Relaxed surfaces of La2CO2N2 (Cmce)

Miller indices refer to the conventional cell with roughly a = 12.3 Å, b = 5.8 Å, c = 5.8 Å. A slab's termination, or an adsorbate's site, needn't be the most stable one. Unless it was free, the lattice is the bulk crystal's, which may come from another functional.

A (311) slab (12 C, 24 La, 24 N and 24 O atoms), relaxed in r2SCAN with the first 28 atoms held:
84
Lattice="8.1974 0 0 2.0382 8.7082 0 0 0 31.8966" pbc="T T F"
N 2.061 3.79 13.625
O 4.119 7.982 13.788
O 8.17 8.015 13.754
La 4.099 5.679 14.353
La 8.197 5.679 14.353
C 2.053 2.921 14.497
N 4.921 2.913 14.504
C 6.152 2.921 14.497
N 7.382 2.928 14.489
La 4.106 0.162 14.641
La 8.205 0.162 14.641
O 6.172 6.535 15.239
O 2.026 6.568 15.206
N 2.045 2.052 15.368
N 6.168 0.896 16.528
O 4.079 5.121 16.657
O 8.225 5.088 16.691
La 4.106 2.785 17.256
La 8.205 2.785 17.256
N 0.83 0.02 17.407
C 2.06 0.027 17.4
N 3.291 0.035 17.392
C 6.159 0.027 17.4
La 2.053 5.977 17.544
La 6.152 5.977 17.544
O 2.081 3.641 18.142
O 6.132 3.675 18.109
N 8.189 7.866 18.271
N 8.197 1.135 8.048
O 6.152 5.089 8.035
O 2.035 5.036 8.069
La 1.962 2.726 8.643
La 6.23 2.74 8.639
C 8.192 0.128 8.745
N 2.859 0.003 8.818
C 4.09 0.026 8.8
N 5.322 0.037 8.811
La 4.085 5.862 8.822
La 8.198 5.947 8.835
O 4.117 3.528 9.375
O 8.172 3.709 9.51
N 2.026 7.842 9.484
N 6.162 6.664 10.749
O 2.017 2.232 10.888
O 6.184 2.204 10.918
La 4.092 8.561 11.416
La 8.195 8.569 11.426
C 2.059 5.809 11.525
N 3.292 5.78 11.483
C 6.152 5.805 11.624
N 9.029 5.84 11.574
La 4.104 3.048 11.743
La 8.199 3.064 11.817
O 8.228 0.721 12.335
O 4.078 0.76 12.299
N 6.139 4.94 12.503
N 4.111 6.716 19.393
O 4.135 2.188 19.598
O 8.182 2.227 19.561
La 2.051 8.592 20.079
La 6.147 8.609 20.153
N 9.419 5.816 20.323
C 4.098 5.851 20.272
C 8.191 5.847 20.372
N 6.959 5.876 20.414
La 2.056 3.087 20.471
La 6.159 3.095 20.481
O 2.028 0.744 20.979
O 6.195 0.716 21.009
N 4.088 4.992 21.148
N 8.225 3.814 22.412
O 2.079 7.947 22.387
O 6.133 8.128 22.522
N 2.89 2.911 23.086
C 4.122 2.922 23.097
N 5.354 2.945 23.078
La 2.053 5.709 23.061
La 6.165 5.794 23.075
C 8.218 2.82 23.152
La 1.982 0.208 23.257
La 6.25 0.221 23.253
N 8.213 1.813 23.848
O 8.216 6.62 23.827
O 4.098 6.567 23.862
